Relaxed crystal structures

NaBaSb (P63/mmc), relaxed in PBE:
{"group": "P6_3/mmc", "cell": {"a": 5.297, "c": 8.755}, "sites": [["Ba", "2a", 0, 0, 0], ["Na", "2c", "1/3", "2/3", 0.25], ["Sb", "2d", "1/3", "2/3", 0.75]]}

LiBa2AgAs2 (P-6m2), relaxed in PBE:
{"group": "P-6m2", "cell": {"a": 4.646, "c": 8.957}, "sites": [["Ba", "2g", 0, 0, 0.2512], ["Ag", "1c", "1/3", "2/3", 0], ["As", "1e", "2/3", "1/3", 0], ["Li", "1f", "2/3", "1/3", 0.5], ["As", "1d", "1/3", "2/3", 0.5]]}

Li2Ba3AgAs3 (P-6m2), relaxed in r2SCAN+rVV10:
{"group": "P-6m2", "cell": {"a": 4.579, "c": 13.432}, "sites": [["Ba", "2g", 0, 0, 0.166], ["Ba", "1b", 0, 0, 0.5], ["Ag", "1c", "1/3", "2/3", 0], ["As", "1e", "2/3", "1/3", 0], ["Li", "2i", "2/3", "1/3", 0.3289], ["As", "2h", "1/3", "2/3", 0.3312]]}

NaLiBa2Sb2 (Pmmn), relaxed in PBE:
{"group": "Pmmn", "origin": 2, "cell": {"a": 5.092, "b": 8.97, "c": 8.909}, "sites": [["Ba", "4e", 0.25, -0.0023, 0.7563], ["Li", "2a", 0.25, 0.25, 0.0818], ["Sb", "2a", 0.25, 0.25, 0.3991], ["Na", "2b", 0.25, 0.75, 0.4169], ["Sb", "2b", 0.25, 0.75, 0.0723]]}

Li2Ba3CuAs3 (P-6m2), relaxed in PBE:
{"group": "P-6m2", "cell": {"a": 4.504, "c": 13.649}, "sites": [["Ba", "2g", 0, 0, 0.1651], ["Ba", "1b", 0, 0, 0.5], ["Cu", "1c", "1/3", "2/3", 0], ["As", "1e", "2/3", "1/3", 0], ["Li", "2i", "2/3", "1/3", 0.33], ["As", "2h", "1/3", "2/3", 0.3317]]}

LiBa2CuAs2 (P-6m2), relaxed in PBE:
{"group": "P-6m2", "cell": {"a": 4.457, "c": 18.335}, "sites": [["Ba", "1a", 0, 0, 0], ["Ba", "2g", 0, 0, 0.2495], ["Ba", "1b", 0, 0, 0.5], ["Cu", "2h", "1/3", "2/3", 0.125], ["As", "2i", "2/3", "1/3", 0.126], ["Li", "2i", "2/3", "1/3", 0.3732], ["As", "2h", "1/3", "2/3", 0.3742]]}

LiBa2CuAs2 (P-6m2), relaxed in r2SCAN+rVV10:
{"group": "P-6m2", "cell": {"a": 4.414, "c": 18.2}, "sites": [["Ba", "1a", 0, 0, 0], ["Ba", "2g", 0, 0, 0.2489], ["Ba", "1b", 0, 0, 0.5], ["Cu", "2h", "1/3", "2/3", 0.1245], ["As", "2i", "2/3", "1/3", 0.1255], ["Li", "2i", "2/3", "1/3", 0.3729], ["As", "2h", "1/3", "2/3", 0.3739]]}
